Relaxed structures: Cmcm InBr(110) on P21/c LaTaO4(100)

3 cells of InBr(110) on 2 of LaTaO4(100), with [1-12] along [001]; the film is strained by −0.2% and −2.0% in the plane and +1.1% along its normal. The learned potential PET-MAD placed the film on the substrate, for up to three pairs of terminations. DFT then relaxed up to 6 Å on each side of the interface, with the rest of the substrate held and the rest of the film rigid, and the same atoms of each slab alone.

The interface (36 Br, 36 In, 24 La, 96 O and 24 Ta atoms), relaxed in r2SCAN+rVV10:
216
Lattice="0 7.7989 0 -11.1223 0 0 0 0 60.48" pbc="T T F"
O -11.079 1.826 6.558
O -5.517 1.826 6.558
O -8.385 5.723 6.558
O -2.824 5.723 6.558
O -8.281 1.549 6.874
O -2.72 1.549 6.874
O -5.62 5.449 6.873
O -0.059 5.449 6.873
La -7.017 3.585 7.17
La -1.456 3.585 7.17
La -6.885 7.484 7.177
La -1.324 7.484 7.177
Ta -9.809 1.712 7.984
Ta -4.247 1.712 7.984
Ta -9.654 5.61 7.986
Ta -4.093 5.61 7.986
O -9.312 3.674 8.079
O -3.75 3.674 8.079
O -10.151 7.573 8.075
O -4.59 7.573 8.075
O -6.008 2.254 9.006
O -0.446 2.254 9.006
O -7.895 6.155 9.008
O -2.334 6.155 9.008
O -8.781 1.475 9.717
O -3.22 1.475 9.717
O -10.682 5.376 9.718
O -5.121 5.376 9.718
O -6.486 0.027 10.608
O -0.924 0.027 10.608
Ta -7.049 1.917 10.626
Ta -1.488 1.917 10.626
O -7.417 3.927 10.609
O -1.855 3.927 10.609
Ta -6.853 5.817 10.627
Ta -1.292 5.817 10.627
La -9.851 0.104 11.937
La -4.29 0.104 11.937
O -5.617 2.197 11.888
O -0.056 2.197 11.888
La -9.613 4.004 11.937
La -4.052 4.004 11.937
O -8.286 6.096 11.888
O -2.725 6.096 11.888
O -8.25 1.884 12.229
O -2.689 1.884 12.229
O -5.653 5.783 12.229
O -0.092 5.783 12.229
O -11.03 0.253 13.98
O -5.469 0.253 13.98
O -8.434 4.153 13.98
O -2.873 4.153 13.98
La -7.07 2.033 14.273
La -1.509 2.033 14.273
O -11.067 3.839 14.322
O -5.506 3.839 14.322
La -6.833 5.932 14.273
La -1.271 5.932 14.273
O -8.397 7.739 14.322
O -2.836 7.739 14.322
Ta -9.821 0.177 15.585
Ta -4.26 0.177 15.585
O -9.263 2.111 15.591
O -3.702 2.111 15.591
Ta -9.643 4.077 15.585
Ta -4.082 4.077 15.585
O -10.201 6.011 15.591
O -4.64 6.011 15.591
O -6.032 0.714 16.435
O -0.471 0.714 16.435
O -7.871 4.613 16.435
O -2.31 4.613 16.435
O -10.651 3.814 17.241
O -5.09 3.814 17.241
O -8.813 7.713 17.241
O -3.252 7.713 17.241
Ta -7.04 0.451 18.091
Ta -1.479 0.451 18.091
O -7.421 2.416 18.086
O -1.86 2.416 18.086
Ta -6.863 4.35 18.091
Ta -1.301 4.35 18.091
O -6.482 6.316 18.086
O -0.921 6.316 18.086
O -5.617 0.688 19.354
O -0.056 0.688 19.354
La -9.613 2.494 19.403
La -4.052 2.494 19.403
O -8.286 4.587 19.354
O -2.725 4.587 19.354
La -9.851 6.394 19.403
La -4.29 6.394 19.403
O -8.25 0.375 19.696
O -2.689 0.375 19.696
O -5.653 4.274 19.696
O -0.092 4.274 19.696
O -8.434 2.643 21.447
O -2.873 2.643 21.447
O -11.03 6.543 21.447
O -5.469 6.543 21.447
La -7.07 0.524 21.74
La -1.509 0.524 21.74
La -6.833 4.423 21.74
La -1.271 4.423 21.74
O -11.067 2.33 21.789
O -5.506 2.33 21.789
O -8.397 6.23 21.789
O -2.836 6.23 21.789
Ta -4.093 2.617 23.03
O -4.651 4.508 23.049
Ta -4.245 6.508 23.04
O -9.3 0.586 23.09
O -3.683 0.61 23.068
Ta -9.62 2.565 23.067
O -10.187 4.485 23.07
Ta -9.848 6.462 23.054
O -0.541 6.859 23.826
O -7.852 3.021 23.897
O -2.328 3.158 23.964
O -6.012 7.057 23.952
O -5.138 2.247 24.618
O -8.774 6.15 24.701
O -3.288 6.178 24.689
O -10.639 2.352 24.761
O -1.874 0.909 25.402
O -6.433 4.798 25.51
Ta -1.274 2.802 25.582
Ta -7.056 6.728 25.579
Ta -1.464 6.782 25.609
O -7.405 0.883 25.698
Ta -6.866 2.89 25.653
O -1.007 4.795 25.71
La -4.139 0.928 26.451
O -10.964 7.116 26.492
O -8.405 3.155 26.729
La -4.188 4.856 26.694
O -2.755 2.895 26.85
La -9.934 4.93 26.767
O -5.574 6.873 26.849
La -9.453 1.014 27.068
O -5.572 2.766 27.052
O -2.692 6.773 27.08
O -8.225 6.557 27.194
O -0.108 2.707 27.267
In -1.583 2.257 29.007
In -6.919 6.263 29.044
Br -7.464 1.215 29.461
Br -10.703 6.375 29.467
Br -3.496 4.45 29.672
In -9.212 4.253 30.972
In -9.975 1.048 31.532
In -5.912 3.689 31.528
In -2.39 6.77 31.463
Br -4.44 1.433 32.55
Br -0.654 4.197 32.495
Br -8.243 6.607 32.496
Br -8.17 2.572 33.719
Br -4.279 5.299 33.657
Br -0.632 0.094 33.89
In -6.458 0.397 34.827
In -2.75 2.997 34.827
In -10.165 5.596 34.827
In -10.67 2.411 35.72
In -6.963 5.011 35.72
In -3.255 7.611 35.72
Br -9.056 0.16 36.765
Br -5.348 2.76 36.765
Br -1.641 5.359 36.765
Br -1.535 1.293 38.047
Br -8.95 3.892 38.047
Br -5.242 6.492 38.047
In -7.343 1.639 39.096
In -3.636 4.239 39.096
In -11.051 6.838 39.096
In -4.141 1.054 39.99
In -0.433 3.653 39.99
In -7.848 6.253 39.99
Br -9.942 1.402 41.035
Br -6.234 4.002 41.035
Br -2.527 6.601 41.035
Br -2.421 2.535 42.317
Br -9.835 5.134 42.317
Br -6.128 7.734 42.317
In -0.814 0.281 43.366
In -8.229 2.881 43.366
In -4.521 5.481 43.366
In -5.027 2.296 44.259
In -1.319 4.896 44.259
In -8.734 7.495 44.259
Br -3.412 0.044 45.304
Br -10.827 2.644 45.304
Br -7.12 5.244 45.304
Br -7.014 1.177 46.586
Br -3.306 3.777 46.586
Br -10.721 6.377 46.586
In -1.7 1.524 47.635
In -9.115 4.123 47.635
In -5.407 6.723 47.635
In -9.62 0.938 48.529
In -5.912 3.538 48.529
In -2.205 6.138 48.529
Br -4.314 1.291 49.604
Br -0.607 3.891 49.604
Br -8.022 6.49 49.604
Br -7.979 2.535 50.882
Br -4.272 5.135 50.882
Br -0.564 7.734 50.882
In -6.38 0.315 52.17
In -2.672 2.914 52.17
In -10.087 5.514 52.17
In -10.492 2.159 52.688
In -6.784 4.759 52.688
In -3.077 7.358 52.688
Br -8.97 0.032 53.859
Br -5.263 2.631 53.859
Br -1.555 5.231 53.859

The strained slab of Cmcm InBr(110) alone (36 Br and 36 In atoms), relaxed in r2SCAN+rVV10:
72
Lattice="0 7.7989 0 -11.1223 0 0 0 0 38.4" pbc="T T F"
Br -7.053 1.254 7.085
Br -3.35 3.865 7.077
Br -10.761 6.455 7.083
In -1.837 1.742 8.254
In -9.248 4.329 8.264
In -5.538 6.926 8.27
In -9.666 1.01 8.692
In -5.959 3.607 8.688
In -2.245 6.218 8.695
Br -4.384 1.431 10.03
Br -0.68 4.025 10.03
Br -8.096 6.623 10.032
Br -0.605 0.035 11.238
Br -8.019 2.636 11.238
Br -4.313 5.237 11.241
In -6.434 0.403 12.344
In -2.727 3.002 12.344
In -10.142 5.602 12.344
In -10.647 2.417 13.238
In -6.939 5.016 13.238
In -3.232 7.616 13.238
Br -9.033 0.166 14.283
Br -5.325 2.765 14.283
Br -1.618 5.365 14.283
Br -1.512 1.298 15.565
Br -8.926 3.898 15.565
Br -5.219 6.498 15.565
In -7.32 1.645 16.614
In -3.612 4.244 16.614
In -11.027 6.844 16.614
In -4.117 1.059 17.507
In -0.41 3.659 17.507
In -7.825 6.259 17.507
Br -9.918 1.408 18.552
Br -6.211 4.007 18.552
Br -2.503 6.607 18.552
Br -2.397 2.54 19.834
Br -9.812 5.14 19.834
Br -6.105 7.74 19.834
In -0.791 0.287 20.883
In -8.206 2.887 20.883
In -4.498 5.486 20.883
In -5.003 2.301 21.777
In -1.296 4.901 21.777
In -8.711 7.501 21.777
Br -3.389 0.05 22.822
Br -10.804 2.65 22.822
Br -7.096 5.249 22.822
Br -6.99 1.183 24.104
Br -3.283 3.783 24.104
Br -10.698 6.382 24.104
In -1.676 1.529 25.153
In -9.091 4.129 25.153
In -5.384 6.728 25.153
In -9.596 0.944 26.046
In -5.889 3.543 26.046
In -2.181 6.143 26.046
Br -4.291 1.297 27.121
Br -0.584 3.896 27.121
Br -7.998 6.496 27.121
Br -7.956 2.541 28.4
Br -4.248 5.14 28.4
Br -0.541 7.74 28.4
In -6.356 0.321 29.688
In -2.649 2.92 29.688
In -10.064 5.52 29.688
In -10.468 2.165 30.206
In -6.761 4.764 30.206
In -3.054 7.364 30.206
Br -8.947 0.037 31.377
Br -5.239 2.637 31.377
Br -1.532 5.237 31.377

The interface (36 Br, 36 In, 24 La, 96 O and 24 Ta atoms), relaxed in r2SCAN+rVV10:
216
Lattice="0 7.7989 0 -11.1223 0 0 0 0 60.48" pbc="T T F"
O -11.079 1.826 6.718
O -5.517 1.826 6.718
O -8.385 5.723 6.718
O -2.824 5.723 6.718
O -8.281 1.549 7.034
O -2.72 1.549 7.034
O -5.62 5.449 7.034
O -0.059 5.449 7.034
La -7.017 3.585 7.33
La -1.456 3.585 7.33
La -6.885 7.484 7.338
La -1.324 7.484 7.338
Ta -9.809 1.712 8.145
Ta -4.247 1.712 8.145
Ta -9.654 5.61 8.146
Ta -4.093 5.61 8.146
O -9.312 3.674 8.239
O -3.75 3.674 8.239
O -10.151 7.573 8.236
O -4.59 7.573 8.236
O -6.008 2.254 9.167
O -0.446 2.254 9.167
O -7.895 6.155 9.168
O -2.334 6.155 9.168
O -8.781 1.475 9.878
O -3.22 1.475 9.878
O -10.682 5.376 9.879
O -5.121 5.376 9.879
O -6.486 0.027 10.768
O -0.924 0.027 10.768
Ta -7.049 1.917 10.787
Ta -1.488 1.917 10.787
O -7.417 3.927 10.77
O -1.855 3.927 10.77
Ta -6.853 5.817 10.788
Ta -1.292 5.817 10.788
O -5.617 2.197 12.048
O -0.056 2.197 12.048
O -8.286 6.096 12.048
O -2.725 6.096 12.048
La -9.851 0.104 12.097
La -4.29 0.104 12.097
La -9.613 4.004 12.097
La -4.052 4.004 12.097
O -8.25 1.884 12.39
O -2.689 1.884 12.39
O -5.653 5.783 12.39
O -0.092 5.783 12.39
O -11.03 0.253 14.141
O -5.469 0.253 14.141
O -8.434 4.153 14.141
O -2.873 4.153 14.141
La -7.07 2.033 14.434
La -1.509 2.033 14.434
La -6.833 5.932 14.434
La -1.271 5.932 14.434
O -11.067 3.839 14.483
O -5.506 3.839 14.483
O -8.397 7.739 14.483
O -2.836 7.739 14.483
Ta -9.821 0.177 15.746
Ta -4.26 0.177 15.746
Ta -9.643 4.077 15.746
Ta -4.082 4.077 15.746
O -9.263 2.111 15.751
O -3.702 2.111 15.751
O -10.201 6.011 15.751
O -4.64 6.011 15.751
O -6.032 0.714 16.595
O -0.471 0.714 16.595
O -7.871 4.613 16.595
O -2.31 4.613 16.595
O -10.651 3.814 17.402
O -5.09 3.814 17.402
O -8.813 7.713 17.402
O -3.252 7.713 17.402
O -7.421 2.416 18.246
O -1.86 2.416 18.246
O -6.482 6.316 18.246
O -0.921 6.316 18.246
Ta -7.04 0.451 18.252
Ta -1.479 0.451 18.252
Ta -6.863 4.35 18.252
Ta -1.301 4.35 18.252
O -5.617 0.688 19.515
O -0.056 0.688 19.515
O -8.286 4.587 19.515
O -2.725 4.587 19.515
La -9.613 2.494 19.564
La -4.052 2.494 19.564
La -9.851 6.394 19.564
La -4.29 6.394 19.564
O -8.25 0.375 19.856
O -2.689 0.375 19.856
O -5.653 4.274 19.856
O -0.092 4.274 19.856
O -8.434 2.643 21.607
O -2.873 2.643 21.607
O -11.03 6.543 21.607
O -5.469 6.543 21.607
La -7.07 0.524 21.9
La -1.509 0.524 21.9
O -11.067 2.33 21.949
O -5.506 2.33 21.949
La -6.833 4.423 21.9
La -1.271 4.423 21.9
O -8.397 6.23 21.949
O -2.836 6.23 21.949
O -9.255 0.609 23.228
O -3.715 0.583 23.222
Ta -9.644 2.602 23.199
Ta -4.068 2.564 23.221
O -4.632 4.489 23.221
Ta -9.829 6.508 23.206
Ta -4.265 6.462 23.209
O -10.198 4.516 23.256
O -2.268 3.046 23.999
O -7.844 3.123 24.05
O -6.075 6.964 24.024
O -0.496 7.02 24.078
O -10.683 2.265 24.809
O -5.089 2.286 24.889
O -8.813 6.239 24.876
O -3.295 6.169 24.904
O -7.436 0.93 25.699
Ta -6.811 2.912 25.719
O -0.975 4.826 25.692
Ta -7.01 6.829 25.729
O -1.934 0.923 25.796
Ta -1.357 2.878 25.764
O -6.422 4.836 25.775
Ta -1.556 6.784 25.755
La -9.656 1.049 26.752
O -8.396 3.12 26.8
O -2.937 3.179 26.754
La -9.929 4.898 26.763
O -5.478 7.076 26.821
O -11.108 6.993 26.857
La -4.311 4.993 27.086
La -4.008 1.099 27.234
O -0.107 2.764 27.223
O -8.209 6.663 27.345
O -5.745 2.75 27.408
O -2.66 6.684 27.408
In -7.237 5.726 29.116
In -7.32 2.535 29.2
In -1.021 7.638 29.301
Br -10.14 5.161 29.838
Br -5.559 0.096 29.949
Br -2.905 2.614 29.891
Br -9.744 1.016 31.424
Br -2.483 6.17 31.399
Br -6.029 3.609 31.757
In -0.908 3.841 32.118
In -4.269 1.425 32.464
In -8.234 6.653 32.573
In -8.753 3.366 33.285
In -1.195 0.755 33.406
In -4.968 6.047 33.356
Br -10.72 6.28 34.34
Br -7.179 1.065 34.409
Br -3.274 3.795 34.425
Br -10.675 2.287 35.663
Br -6.967 4.886 35.663
Br -3.26 7.486 35.663
In -9.068 0.034 36.712
In -5.361 2.633 36.712
In -1.653 5.233 36.712
In -2.158 2.048 37.605
In -9.573 4.647 37.605
In -5.866 7.247 37.605
Br -7.959 2.396 38.65
Br -4.252 4.996 38.65
Br -0.544 7.595 38.65
Br -4.146 0.929 39.932
Br -0.438 3.529 39.932
Br -7.853 6.129 39.932
In -9.954 1.276 40.981
In -6.246 3.875 40.981
In -2.539 6.475 40.981
In -6.751 0.69 41.875
In -3.044 3.29 41.875
In -10.459 5.89 41.875
Br -1.43 1.039 42.92
Br -8.845 3.638 42.92
Br -5.137 6.238 42.92
Br -5.031 2.171 44.201
Br -1.324 4.771 44.201
Br -8.739 7.371 44.201
In -10.839 2.518 45.25
In -7.132 5.117 45.25
In -3.425 7.717 45.25
In -7.637 1.932 46.144
In -3.93 4.532 46.144
In -0.222 7.132 46.144
Br -2.316 2.281 47.189
Br -9.73 4.88 47.189
Br -6.023 7.48 47.189
Br -9.624 0.814 48.471
Br -5.917 3.413 48.471
Br -2.209 6.013 48.471
In -4.29 1.146 49.387
In -0.583 3.745 49.387
In -7.997 6.345 49.387
In -1.165 0.656 50.663
In -8.58 3.256 50.663
In -4.873 5.856 50.663
Br -6.885 0.873 51.618
Br -3.178 3.472 51.618
Br -10.593 6.072 51.618
Br -10.533 2.094 52.803
Br -6.825 4.693 52.803
Br -3.118 7.293 52.803
In -5.197 2.398 53.693
In -1.489 4.997 53.693
In -8.904 7.597 53.693

The strained slab of Cmcm InBr(110) alone (36 Br and 36 In atoms), relaxed in r2SCAN+rVV10:
72
Lattice="0 7.7989 0 -11.1223 0 0 0 0 38.4" pbc="T T F"
In -7.858 2.158 6.996
In -4.152 4.759 6.996
In -0.444 7.356 6.996
Br -2.511 2.443 7.853
Br -9.925 5.041 7.853
Br -6.218 7.641 7.853
Br -9.843 1.046 9.029
Br -6.136 3.646 9.029
Br -2.429 6.245 9.029
In -4.447 1.272 9.973
In -0.74 3.871 9.972
In -8.155 6.471 9.973
In -1.334 0.795 11.235
In -8.749 3.396 11.235
In -5.042 5.995 11.235
Br -7.129 1.128 12.163
Br -3.422 3.727 12.163
Br -10.836 6.327 12.164
Br -10.735 2.297 13.438
Br -7.028 4.897 13.438
Br -3.32 7.497 13.438
In -9.129 0.044 14.487
In -5.421 2.643 14.487
In -1.714 5.243 14.487
In -2.219 2.058 15.381
In -9.634 4.658 15.381
In -5.926 7.258 15.381
Br -8.02 2.406 16.426
Br -4.312 5.006 16.426
Br -0.605 7.606 16.426
Br -4.206 0.94 17.707
Br -0.499 3.539 17.707
Br -7.913 6.139 17.707
In -10.014 1.286 18.756
In -6.307 3.886 18.756
In -2.599 6.485 18.756
In -6.812 0.701 19.65
In -3.105 3.3 19.65
In -10.52 5.9 19.65
Br -1.49 1.049 20.695
Br -8.905 3.649 20.695
Br -5.198 6.248 20.695
Br -5.092 2.182 21.977
Br -1.384 4.781 21.977
Br -8.799 7.381 21.977
In -10.9 2.528 23.026
In -7.193 5.128 23.026
In -3.485 7.727 23.026
In -7.698 1.943 23.919
In -3.99 4.542 23.919
In -0.283 7.142 23.919
Br -2.376 2.291 24.964
Br -9.791 4.891 24.964
Br -6.083 7.49 24.964
Br -9.685 0.824 26.246
Br -5.977 3.424 26.246
Br -2.27 6.024 26.246
In -4.351 1.156 27.162
In -0.643 3.756 27.162
In -8.058 6.355 27.162
In -1.226 0.667 28.439
In -8.641 3.266 28.439
In -4.934 5.866 28.439
Br -6.946 0.883 29.393
Br -3.238 3.482 29.393
Br -10.653 6.082 29.393
Br -10.593 2.104 30.579
Br -6.886 4.704 30.579
Br -3.178 7.303 30.579
In -5.258 2.408 31.469
In -1.55 5.008 31.469
In -8.965 7.607 31.469
